Relaxed surfaces of La5Te4Rh (P63/mmc)

Miller indices refer to the conventional cell with roughly a = 4.3 Å, c = 40.1 Å. A slab's termination, or an adsorbate's site, needn't be the most stable one. Unless it was free, the lattice is the bulk crystal's, which may come from another functional.

A (10-12) slab (30 La, 6 Rh and 24 Te atoms), relaxed in r2SCAN+rVV10 with the first 40 atoms held:
60
Lattice="4.3667 0 0 0 39.795 0 0 0 31.7285" pbc="T T F"
La 0 17.741 12.152
La 2.183 37.639 12.152
La 2.183 25.925 12.452
La 0 33.516 12.637
Te 2.183 15.557 13.013
La 2.183 29.215 13.089
Te 2.183 3.711 13.287
Te 0 23.608 13.287
Te 0 39.344 13.766
La 0 13.379 13.875
La 2.183 21.385 14.141
Te 2.183 35.215 14.25
Te 2.183 11.156 14.728
Te 0 31.053 14.728
La 0 5.549 14.927
Te 0 19.207 15.003
Rh 2.183 27.091 15.245
La 2.183 1.248 15.378
La 0 8.839 15.564
La 2.183 17.023 15.864
La 0 36.92 15.864
La 0 25.207 16.165
La 2.183 32.797 16.35
Rh 2.183 6.954 16.483
Te 0 14.838 16.725
La 0 28.497 16.801
Te 0 2.992 17
Te 2.183 22.89 17
Te 2.183 38.626 17.478
La 2.183 12.66 17.588
La 0 20.666 17.854
Te 0 34.496 17.963
Te 0 10.437 18.441
Te 2.183 30.334 18.441
La 2.183 4.83 18.64
Te 2.183 18.489 18.716
La 0 0.529 19.091
La 2.183 8.12 19.277
La 0 16.304 19.577
La 2.183 36.201 19.577
Te 2.183 23.973 9.37
La 0 26.41 9.358
La 0 29.823 9.977
Te 2.183 0.256 10.065
Rh 2.183 28.03 10.164
La 0 22.027 10.617
Te 2.183 32.088 10.845
Te 2.183 19.759 11.031
La 0 1.82 11.702
Rh 0 27.617 12.505
Rh 0 6.429 19.223
La 0 32.225 20.026
Te 2.183 14.286 20.697
Te 2.183 1.957 20.883
La 0 12.018 21.111
Rh 2.183 6.015 21.564
Te 2.183 33.789 21.663
La 0 4.222 21.752
La 0 7.635 22.371
Te 2.183 10.072 22.358

A (10-12) slab (50 La, 10 Rh and 40 Te atoms), relaxed in r2SCAN+rVV10 with the first 42 atoms held:
100
Lattice="4.3667 0 0 0 39.795 0 0 0 39.1539" pbc="T T F"
La 2.183 17.023 15.864
La 0 36.92 15.864
La 0 25.207 16.165
La 2.183 32.797 16.35
Rh 2.183 6.954 16.483
Te 0 14.838 16.725
La 0 28.497 16.801
Te 0 2.992 17
Te 2.183 22.89 17
Te 2.183 38.626 17.478
La 2.183 12.66 17.588
La 0 20.666 17.854
Te 0 34.496 17.963
Te 0 10.437 18.441
Te 2.183 30.334 18.441
La 2.183 4.83 18.64
Te 2.183 18.489 18.716
Rh 0 26.372 18.958
La 0 0.529 19.091
La 2.183 8.12 19.277
La 0 16.304 19.577
La 2.183 36.201 19.577
La 2.183 24.488 19.877
La 0 32.078 20.063
Rh 0 6.235 20.196
Te 2.183 14.119 20.438
La 2.183 27.778 20.514
Te 2.183 2.273 20.713
Te 0 22.171 20.713
Te 0 37.907 21.191
La 0 11.941 21.3
La 2.183 19.948 21.566
Te 2.183 33.777 21.676
Te 2.183 9.718 22.154
Te 0 29.616 22.154
La 0 4.111 22.352
Te 0 17.77 22.429
Rh 2.183 25.654 22.671
La 2.183 39.606 22.804
La 0 7.401 22.989
La 2.183 15.585 23.29
La 0 35.483 23.29
Te 2.183 23.93 9.443
La 0 26.372 9.647
Te 2.183 0.343 10.001
La 0 29.761 10.299
Rh 2.183 27.962 10.496
La 0 21.943 10.606
Te 2.183 32.125 10.869
Te 2.183 19.679 11.05
La 0 1.855 11.7
La 2.183 37.775 12.077
La 0 17.75 12.336
La 0 33.648 12.584
La 2.183 25.685 12.655
Te 2.183 15.44 12.806
Rh 0 27.505 12.801
Te 2.183 3.794 13.151
Te 0 23.376 13.37
La 2.183 29.245 13.355
Te 0 39.324 13.77
La 0 13.405 13.999
La 2.183 21.202 14.092
Te 2.183 35.287 14.203
Te 2.183 11.109 14.595
Te 0 31.246 14.705
La 0 5.41 15.097
Te 0 19.163 15.091
Rh 2.183 27.099 15.171
La 2.183 1.273 15.358
La 0 8.882 15.778
La 0 23.726 23.376
La 2.183 31.334 23.796
Rh 2.183 5.509 23.983
Te 0 13.445 24.062
La 0 27.197 24.057
Te 0 1.362 24.449
Te 2.183 21.498 24.558
Te 2.183 37.116 24.951
La 2.183 11.406 25.061
La 0 19.203 25.155
Te 0 33.079 25.384
La 2.183 3.363 25.799
Te 0 9.232 25.783
Te 2.183 28.813 26.003
Te 2.183 17.167 26.348
Rh 0 5.103 26.353
La 2.183 6.922 26.499
La 0 38.755 26.57
La 0 14.857 26.818
La 2.183 34.628 27.077
La 0 30.752 27.454
Te 2.183 12.929 28.104
Te 2.183 0.483 28.285
La 0 10.665 28.548
Rh 2.183 4.646 28.658
La 0 2.847 28.855
Te 2.183 32.265 29.153
La 0 6.236 29.507
Te 2.183 8.677 29.711

A (10-18) slab (40 La, 8 Rh and 32 Te atoms), relaxed in r2SCAN+rVV10 with the first 42 atoms held:
80
Lattice="4.3667 0 0 0 49.4135 0 0 0 30.6486" pbc="T T F"
La 0 46.367 12.264
La 2.183 36.253 12.404
Rh 2.183 3.864 12.833
La 0 5.961 12.862
Te 0 43.262 13.049
Te 2.183 8.405 13.161
Te 2.183 33.112 13.161
La 0 10.775 13.401
Te 2.183 13.107 13.613
La 2.183 0.996 13.8
La 0 15.446 13.829
La 0 40.152 13.829
La 2.183 29.896 13.858
Te 2.183 17.784 14.046
La 0 20.117 14.258
Te 2.183 22.486 14.498
Te 2.183 47.193 14.498
Te 0 37.042 14.61
La 0 24.931 14.797
Rh 2.183 27.027 14.826
La 2.183 44.052 15.254
La 0 33.938 15.394
Rh 0 1.549 15.823
La 2.183 3.645 15.852
Te 2.183 40.947 16.039
Te 0 6.09 16.151
Te 0 30.797 16.151
La 2.183 8.459 16.391
Te 0 10.792 16.603
La 2.183 13.13 16.819
La 0 27.58 16.849
La 2.183 37.837 16.819
La 0 48.094 16.79
Te 0 15.469 17.036
La 2.183 17.801 17.248
Te 0 20.171 17.488
Te 0 44.877 17.488
Te 2.183 34.727 17.6
La 2.183 22.615 17.787
Rh 0 24.712 17.816
La 0 41.736 18.244
La 2.183 31.622 18.384
Te 2.183 2.268 8.552
La 2.183 5.386 9.062
La 2.183 48.716 9.492
Rh 0 6.673 9.758
Te 2.183 45.585 9.915
La 2.183 8.636 10.044
Te 0 11.053 10.035
Te 0 15.629 10.382
La 2.183 13.313 10.553
Te 0 20.165 10.805
La 0 3.038 11.014
La 2.183 17.885 10.99
La 2.183 42.581 10.983
Te 0 24.648 11.206
La 2.183 22.366 11.402
Te 2.183 39.394 11.477
Te 0 49.4 11.606
La 2.183 26.942 12.064
Rh 0 28.144 13.4
Rh 2.183 0.432 17.249
La 0 1.634 18.584
Te 2.183 28.589 19.043
La 0 6.21 19.247
Te 0 38.595 19.171
Te 2.183 3.928 19.443
La 2.183 25.538 19.635
La 0 10.691 19.659
La 0 35.408 19.666
Te 2.183 8.411 19.843
La 0 15.263 20.096
Te 2.183 12.947 20.266
Te 2.183 17.523 20.613
La 0 19.94 20.605
Te 0 32.405 20.734
Rh 2.183 21.903 20.891
La 0 29.274 21.157
La 0 23.19 21.587
Te 0 26.308 22.096

A (10-16) slab (40 La, 8 Rh and 32 Te atoms), relaxed in r2SCAN+rVV10 with the first 34 atoms held:
80
Lattice="4.3667 0 0 0 45.1805 0 0 0 28.2236" pbc="T T F"
Rh 2.183 28.504 11.932
Te 0 1.369 12.208
Te 2.183 23.96 12.208
La 0 26.422 12.18
La 0 21.579 12.283
Te 2.183 19.239 12.382
La 0 16.893 12.477
La 2.183 39.483 12.477
Te 2.183 14.546 12.572
Te 2.183 9.826 12.746
La 0 12.206 12.67
Te 0 32.416 12.746
La 0 7.363 12.773
Rh 2.183 5.281 13.022
La 0 43.537 13.373
Te 2.183 36.504 13.662
La 0 29.32 13.863
La 2.183 2.566 14.36
Te 0 40.563 14.562
La 2.183 33.53 14.85
Rh 0 26.605 15.202
Te 0 22.06 15.478
La 2.183 24.523 15.45
Te 2.183 44.651 15.478
La 2.183 19.68 15.553
La 2.183 14.994 15.747
Te 0 17.34 15.652
La 0 37.584 15.747
Te 0 12.647 15.842
La 2.183 10.307 15.94
La 2.183 5.464 16.043
Te 0 7.927 16.016
Te 2.183 30.517 16.016
Rh 0 3.382 16.292
Te 0 44.366 7.916
La 2.183 37.718 8.392
Te 0 25.797 8.718
La 2.183 6.43 8.817
Te 0 21.252 8.856
Te 2.183 3.326 8.976
Te 0 16.679 9.035
La 0 41.489 9.124
La 2.183 23.522 9.151
Te 0 12.09 9.296
La 2.183 19.003 9.333
La 2.183 28.216 9.347
Te 2.183 34.668 9.273
Rh 0 7.704 9.518
La 2.183 14.4 9.509
La 2.183 9.707 9.638
La 2.183 0.31 9.885
Te 0 38.51 10.424
Rh 0 29.706 10.518
La 2.183 31.534 10.515
Te 2.183 42.49 11.237
La 0 4.328 11.251
La 0 35.486 11.491
La 2.183 41.581 16.733
La 2.183 27.558 16.973
Te 0 34.576 16.987
La 0 0.352 17.709
Rh 2.183 2.18 17.706
Te 2.183 38.557 17.8
La 0 31.576 18.338
La 0 22.179 18.585
La 0 17.486 18.715
Rh 2.183 24.183 18.706
La 0 3.67 18.876
La 0 12.883 18.89
Te 2.183 19.796 18.928
Te 0 42.398 18.95
La 0 8.364 19.073
La 2.183 35.578 19.1
Te 2.183 15.208 19.189
Te 0 28.561 19.248
Te 2.183 10.635 19.368
La 0 25.456 19.407
Te 2.183 6.09 19.505
La 0 39.349 19.831
Te 2.183 32.701 20.307

A (10-13) slab (30 La, 6 Rh and 24 Te atoms), relaxed in r2SCAN+rVV10 with the first 32 atoms held:
60
Lattice="4.3667 0 0 2.1833 40.6835 0 0 0 29.9167" pbc="T T F"
Te 2.183 16.506 12.162
La 2.183 26.882 12.55
La 4.367 14.258 12.822
La 2.183 2.041 13.213
La 4.367 6.365 13.156
Te 4.367 24.499 13.171
La 2.183 38.574 13.32
La 4.367 34.424 13.428
Te 2.183 11.966 13.47
La 2.183 30.101 13.485
La 2.183 22.207 13.818
La 4.367 9.583 14.09
Te 4.367 19.96 14.478
Rh 2.183 7.622 14.833
Te 4.367 3.63 14.987
La 2.183 17.705 15.136
Te 4.367 40.126 15.083
Te 2.183 35.969 15.189
Te 4.367 31.781 15.285
Rh 2.183 27.788 15.439
Te 4.367 15.451 15.794
La 4.367 25.828 16.182
La 2.183 13.204 16.454
La 4.367 0.987 16.844
La 2.183 5.31 16.787
Te 2.183 23.444 16.803
La 4.367 37.52 16.952
Te 4.367 10.912 17.101
La 4.367 29.046 17.117
La 2.183 33.37 17.059
La 4.367 21.153 17.45
La 2.183 8.529 17.722
Te 2.183 1.597 7.753
Te 4.367 33.849 8.014
Te 2.183 25.323 9.345
La 4.367 2.946 9.573
La 4.367 27.815 9.645
La 2.183 35.379 9.627
La 4.367 39.743 9.611
La 4.367 31.312 10.013
La 4.367 23.227 10.347
Rh 2.183 29.343 10.517
Te 2.183 20.918 10.62
Te 2.183 4.762 11.177
Te 4.367 0.46 11.438
Te 4.367 37.04 11.425
La 4.367 18.823 11.659
Te 2.183 32.962 11.696
Rh 4.367 28.463 12.94
Rh 4.367 6.851 17.507
Te 2.183 18.998 18.411
La 4.367 16.644 18.615
Te 2.183 2.252 18.758
Te 4.367 34.897 18.762
Te 2.183 14.55 19.63
La 4.367 4.433 19.83
Rh 2.183 6.234 19.81
La 4.367 12.257 19.898
La 4.367 7.775 20.761
Te 2.183 10.206 20.962

A (10-13) slab (50 La, 10 Rh and 40 Te atoms), relaxed in r2SCAN+rVV10 with the first 32 atoms held:
100
Lattice="4.3667 0 0 2.1833 40.6835 0 0 0 37.18" pbc="T T F"
Te 4.367 15.451 15.794
La 4.367 25.828 16.182
La 2.183 13.204 16.454
La 4.367 0.987 16.844
La 2.183 5.31 16.787
Te 2.183 23.444 16.803
La 4.367 37.52 16.952
Te 4.367 10.912 17.101
La 4.367 29.046 17.117
La 2.183 33.37 17.059
La 4.367 21.153 17.45
La 2.183 8.529 17.722
Te 2.183 18.905 18.11
Rh 4.367 6.568 18.465
Te 2.183 2.575 18.618
Te 2.183 39.071 18.715
La 4.367 16.651 18.768
Te 4.367 34.914 18.82
Te 2.183 30.726 18.917
Rh 4.367 26.734 19.07
Te 2.183 14.397 19.426
La 2.183 24.773 19.814
La 4.367 12.149 20.086
La 4.367 4.256 20.419
Te 4.367 22.39 20.434
La 4.367 40.616 20.476
La 2.183 36.465 20.584
Te 2.183 9.857 20.733
La 2.183 27.991 20.748
La 4.367 32.315 20.691
La 2.183 20.098 21.081
La 4.367 7.474 21.353
Te 2.147 1.693 7.69
Te 4.376 34 7.896
La 4.332 3.007 9.541
Te 1.995 25.409 9.499
La 2.187 35.517 9.524
La 4.354 39.837 9.528
La 4.087 27.913 9.862
La 4.33 31.48 9.887
La 4.214 23.23 10.343
Te 2.055 20.914 10.55
Rh 5.937 29.501 10.617
Te 2.133 4.752 11.19
Te 4.367 37.132 11.321
Te 4.354 0.491 11.395
La 4.265 18.839 11.629
Te 2.167 33.108 11.645
Te 2.098 16.468 11.831
La 2.013 26.662 12.779
La 4.295 14.355 12.912
Rh 4.446 28.423 12.965
La 2.171 2.061 13.164
La 4.278 6.225 13.25
La 2.183 38.568 13.23
Te 2.101 12.023 13.313
Te 4.264 24.272 13.256
La 4.359 34.634 13.384
La 2.244 30.219 13.463
La 2.11 22.024 13.751
La 4.248 9.649 14.204
Rh 2.4 7.747 14.425
Te 4.315 19.88 14.553
Te 4.36 3.589 14.999
La 2.153 17.622 15.005
Te 4.366 40.117 15.046
Te 2.179 36.022 15.207
Rh 2.878 27.847 15.305
Te 4.39 31.916 15.26
Te 4.378 17.843 21.676
Te 4.389 1.354 22.253
Rh 1.413 5.453 22.273
Te 2.184 33.901 22.449
Te 4.373 37.951 22.368
La 2.206 15.665 22.526
Te 4.371 29.767 22.74
Te 4.398 13.387 22.981
Rh 2.19 25.183 23.022
La 4.369 26.566 23.242
La 4.383 23.218 23.444
La 2.225 11.228 23.801
La 2.242 3.114 23.915
La 2.196 39.439 24.118
Te 4.429 8.967 24.3
Te 2.204 21.019 24.332
La 4.368 35.318 24.269
La 2.187 31.516 24.42
La 4.393 18.737 24.63
Rh 4.372 4.744 24.754
La 2.286 6.594 24.865
Te 2.217 16.712 25.76
La 4.408 14.39 25.907
Te 2.201 0.086 25.988
Te 4.371 32.858 26.237
La 4.39 2.281 27.001
Rh 2.332 4.073 26.95
Te 2.235 12.372 27.007
La 4.427 10.092 27.193
La 4.458 5.596 27.869
Te 2.252 8.012 28.173

A (10-17) slab (40 La, 8 Rh and 32 Te atoms), relaxed in r2SCAN+rVV10 with the first 38 atoms held:
80
Lattice="4.3667 0 0 2.1833 47.1931 0 0 0 29.8177" pbc="T T F"
Te 2.183 2.826 12.148
La 4.367 32.716 12.606
Te 2.183 39.896 12.902
La 2.183 8.766 13.127
La 4.367 46.932 13.102
Rh 4.367 6.672 13.231
Te 4.367 11.225 13.271
La 2.183 13.605 13.36
Te 4.367 15.946 13.424
La 2.183 18.294 13.492
Te 4.367 20.641 13.56
La 2.183 22.982 13.623
Te 4.367 25.362 13.713
Rh 4.367 29.915 13.753
La 2.183 27.821 13.856
La 2.183 36.848 13.882
Te 4.367 43.884 14.081
La 4.367 3.871 14.378
Te 2.183 33.761 14.836
La 4.367 40.829 15.057
Te 4.367 0.705 15.279
La 2.183 30.595 15.736
Te 4.367 37.775 16.033
La 2.183 44.811 16.232
La 4.367 6.645 16.258
Rh 2.183 4.551 16.362
Te 2.183 9.104 16.401
La 4.367 11.483 16.491
Te 2.183 13.825 16.555
La 4.367 16.172 16.623
Te 2.183 18.52 16.69
La 4.367 20.861 16.754
Te 2.183 23.241 16.844
Rh 2.183 27.794 16.883
La 4.367 25.7 16.987
La 4.367 34.726 17.013
Te 2.183 41.763 17.212
La 2.183 1.749 17.509
Te 2.183 0.905 7.712
La 4.367 45.253 8.98
Te 4.367 4.998 9.058
La 4.367 8.102 9.101
Te 4.367 42.094 9.566
La 4.367 1.93 9.754
Rh 2.183 9.319 9.9
Te 2.183 13.696 9.983
Te 2.183 18.275 10.038
La 4.367 11.304 10.164
Te 2.183 22.822 10.174
Te 2.183 27.318 10.293
La 4.367 15.979 10.358
La 4.367 20.56 10.504
La 4.367 25.053 10.63
La 4.367 39.15 10.825
La 4.367 29.659 11.005
Te 2.183 46.099 10.978
La 2.183 5.844 11.404
Te 4.367 36.061 11.606
La 2.183 42.968 11.832
Rh 2.183 30.953 12.263
Rh 4.367 3.509 17.854
Te 4.367 31.738 17.865
La 2.183 38.646 18.197
Te 4.367 45.562 18.492
La 4.367 28.731 18.647
La 2.183 4.805 19.112
Te 2.183 35.645 19.305
La 4.367 42.507 19.29
La 2.183 9.415 19.479
La 2.183 13.913 19.611
Te 4.367 7.144 19.822
La 2.183 18.505 19.757
Te 4.367 11.649 19.939
La 2.183 32.555 19.931
La 2.183 23.207 19.968
Te 4.367 16.203 20.074
Te 4.367 20.794 20.13
Rh 4.367 25.184 20.131
La 2.183 26.51 20.75
Te 2.183 29.653 21.055

A (10-17) slab (40 La, 8 Rh and 32 Te atoms), relaxed in r2SCAN+rVV10 with the first 25 atoms held:
80
Lattice="4.3667 0 0 2.1833 47.1931 0 0 0 28.1373" pbc="T T F"
Te 2.183 41.763 11.905
La 2.183 1.749 12.202
Te 4.367 31.64 12.659
La 2.183 38.708 12.881
Te 4.367 45.777 13.102
La 4.367 28.474 13.56
Te 2.183 35.654 13.856
La 2.183 4.524 14.081
La 4.367 42.69 14.056
Rh 4.367 2.43 14.185
Te 4.367 6.983 14.225
La 2.183 9.362 14.314
Te 4.367 11.704 14.378
La 2.183 14.051 14.446
Te 4.367 16.398 14.514
La 2.183 18.74 14.578
Te 4.367 21.12 14.667
Rh 4.367 25.673 14.707
La 2.183 23.578 14.811
La 2.183 32.605 14.836
Te 4.367 39.641 15.036
La 2.183 46.821 15.332
Te 2.183 29.518 15.79
La 4.367 36.587 16.011
Te 2.183 43.656 16.233
Te 4.367 15.853 7.838
Te 4.367 11.102 7.866
Te 4.367 20.508 7.971
La 2.183 8.368 8.085
La 2.183 13.499 8.198
Rh 4.367 6.784 8.337
Te 4.367 25.114 8.259
La 2.183 18.191 8.35
La 2.183 22.791 8.455
La 2.183 37.067 8.729
Te 4.367 43.866 8.698
La 4.367 3.824 9.345
Te 2.183 33.947 9.391
La 2.183 27.367 9.454
La 4.367 40.928 9.717
Te 4.367 0.747 9.962
La 2.183 30.77 10.502
Rh 4.367 28.699 10.557
La 2.183 44.871 10.739
Te 4.367 37.858 10.763
Rh 2.183 4.489 11.079
La 4.367 6.725 11.054
Te 2.183 9.127 11.159
La 4.367 11.461 11.188
La 4.367 16.075 11.215
Te 2.183 13.771 11.274
Te 2.183 18.376 11.444
La 4.367 20.66 11.362
Te 2.183 22.947 11.548
La 4.367 34.765 11.624
La 4.367 25.338 11.793
Rh 2.183 26.907 12.592
La 2.183 26.536 16.449
La 4.367 2.533 16.851
Te 4.367 33.499 17.043
La 4.367 7.122 17.305
La 2.183 40.531 17.282
Rh 2.183 0.009 17.406
La 4.367 11.645 17.437
Te 2.183 4.792 17.545
La 4.367 16.256 17.592
Te 2.183 9.37 17.771
La 4.367 20.92 17.788
Te 2.183 13.947 17.888
Rh 2.183 22.887 17.902
Te 2.183 18.531 17.962
Te 2.183 37.432 18.142
La 4.367 30.387 18.191
La 4.367 45.001 18.151
La 4.367 24.247 18.424
Te 4.367 27.332 18.856
La 2.183 34.366 19.209
Te 4.367 41.457 19.44
La 4.367 38.355 20.134
Te 2.183 31.43 20.217

A (10-19) slab (40 La, 8 Rh and 32 Te atoms), relaxed in r2SCAN+rVV10 with the first 30 atoms held:
80
Lattice="4.3667 0 0 2.1833 51.8152 0 0 0 26.9316" pbc="T T F"
La 2.183 0.305 11.472
Te 2.183 38.729 11.509
La 4.367 10.091 11.638
Te 2.183 12.408 11.984
Te 4.367 48.869 11.983
La 2.183 35.585 12.113
La 4.367 14.73 12.335
La 4.367 45.69 12.557
Te 2.183 17.052 12.686
Te 2.183 32.405 12.687
La 4.367 19.368 13.032
La 2.183 29.154 13.198
Te 4.367 42.545 13.161
Te 2.183 21.72 13.409
Rh 4.367 0.741 13.523
La 2.183 2.832 13.673
La 4.367 24.143 13.848
La 4.367 39.395 13.761
Rh 2.183 26.234 13.998
Te 4.367 5.256 14.112
La 2.183 49.637 14.323
Te 4.367 36.245 14.36
La 2.183 7.607 14.489
Te 4.367 9.924 14.835
Te 2.183 46.385 14.834
La 4.367 33.101 14.964
La 2.183 12.246 15.186
La 2.183 43.206 15.408
Te 4.367 14.568 15.537
Te 4.367 29.921 15.538
La 2.183 7.362 8.187
La 4.367 44.539 8.237
Rh 4.367 5.756 8.256
Te 4.367 10.124 8.294
Te 4.367 41.363 8.488
La 4.367 2.672 8.896
La 2.183 12.467 8.908
Te 4.367 14.845 8.887
La 4.367 28.288 9.101
Te 2.183 51.311 9.089
La 4.367 38.2 9.37
La 2.183 17.105 9.619
Te 4.367 19.442 9.584
La 2.183 48.22 9.692
Te 4.367 34.982 9.757
Te 4.367 23.935 10.152
La 2.183 21.65 10.301
Rh 2.183 29.366 10.276
Te 2.183 45.077 10.357
La 4.367 31.626 10.491
Rh 2.183 3.137 10.675
La 2.183 41.913 10.843
La 4.367 5.384 10.933
La 2.183 26.118 11.231
Te 2.183 7.773 11.326
Rh 4.367 27.713 12.09
La 2.183 16.854 15.904
La 4.367 26.873 15.876
Te 2.183 39.985 15.985
La 4.367 0.515 16.185
Te 4.367 19.077 16.33
Rh 4.367 49.734 16.448
La 2.183 21.367 16.512
La 2.183 36.792 16.809
Rh 4.367 23.286 16.85
La 4.367 47.465 16.914
Te 2.183 2.676 17.137
La 4.367 5.015 17.188
Te 2.183 33.627 17.344
La 2.183 24.544 17.568
La 2.183 30.511 17.662
Te 4.367 43.919 17.698
Te 2.183 7.187 17.927
La 4.367 9.477 17.859
La 4.367 40.704 18.08
Te 2.183 27.549 18.456
Te 2.183 11.732 18.571
La 4.367 14.133 18.614
Te 4.367 37.689 18.926
Te 2.183 16.277 19.075

A (1 0 -1 10) slab (40 La, 8 Rh and 32 Te atoms), relaxed in r2SCAN+rVV10 with the first 34 atoms held:
80
Lattice="4.3667 0 0 0 54.374 0 0 0 28.3205" pbc="T T F"
La 0 9.441 11.862
La 2.183 47.573 11.93
La 2.183 25.988 12.089
Te 2.183 11.736 12.329
Rh 0 28.068 12.349
Te 2.183 44.401 12.368
La 0 14.037 12.802
La 2.183 41.224 12.802
Te 2.183 38.046 13.235
Rh 0 0.005 13.255
Te 2.183 16.337 13.274
La 2.183 2.085 13.514
La 0 18.632 13.741
La 2.183 34.874 13.674
La 0 51.421 13.901
Te 0 4.482 14.08
Te 2.183 31.669 14.08
Te 2.183 20.961 14.241
Te 0 48.148 14.241
La 2.183 28.396 14.42
La 2.183 6.811 14.579
La 0 44.942 14.647
La 0 23.358 14.806
Te 0 9.106 15.047
Rh 2.183 25.438 15.066
Te 0 41.77 15.085
La 2.183 11.406 15.519
La 0 38.593 15.519
Te 0 13.707 15.991
Te 0 35.416 15.952
Rh 2.183 51.749 15.972
La 0 53.829 16.231
La 0 32.244 16.391
La 2.183 16.002 16.458
Rh 0 5.298 8.264
La 2.183 6.921 8.28
Te 0 9.705 8.536
Te 0 53.293 8.672
La 0 2.135 8.758
La 2.183 12.024 9.266
Te 0 14.438 9.406
La 0 50.238 9.423
Te 0 47.089 9.496
La 2.183 16.707 10.23
La 0 43.987 10.229
Te 0 19.066 10.332
Te 0 40.776 10.372
Rh 2.183 2.505 10.535
La 0 4.78 10.896
La 0 37.612 11.086
La 2.183 53.976 11.097
La 2.183 21.26 11.166
Te 0 23.63 11.334
Te 0 34.425 11.311
Te 2.183 7.138 11.431
Te 2.183 50.759 11.577
La 0 30.51 11.961
La 2.183 49.307 16.359
Te 0 29.058 16.743
Te 0 18.304 16.89
Te 2.183 1.813 16.986
Te 2.183 45.392 17.009
La 0 4.183 17.155
La 0 25.841 17.223
La 2.183 42.205 17.235
La 2.183 20.663 17.424
Rh 0 22.938 17.786
Te 2.183 39.041 17.948
Te 2.183 6.377 17.989
La 0 8.735 18.091
La 2.183 35.83 18.091
Te 2.183 32.728 18.824
Te 2.183 11.005 18.915
La 2.183 29.579 18.897
La 0 13.419 19.055
La 2.183 23.308 19.562
Te 2.183 26.524 19.648
Te 2.183 15.737 19.784
La 0 18.522 20.041
Rh 2.183 20.145 20.057
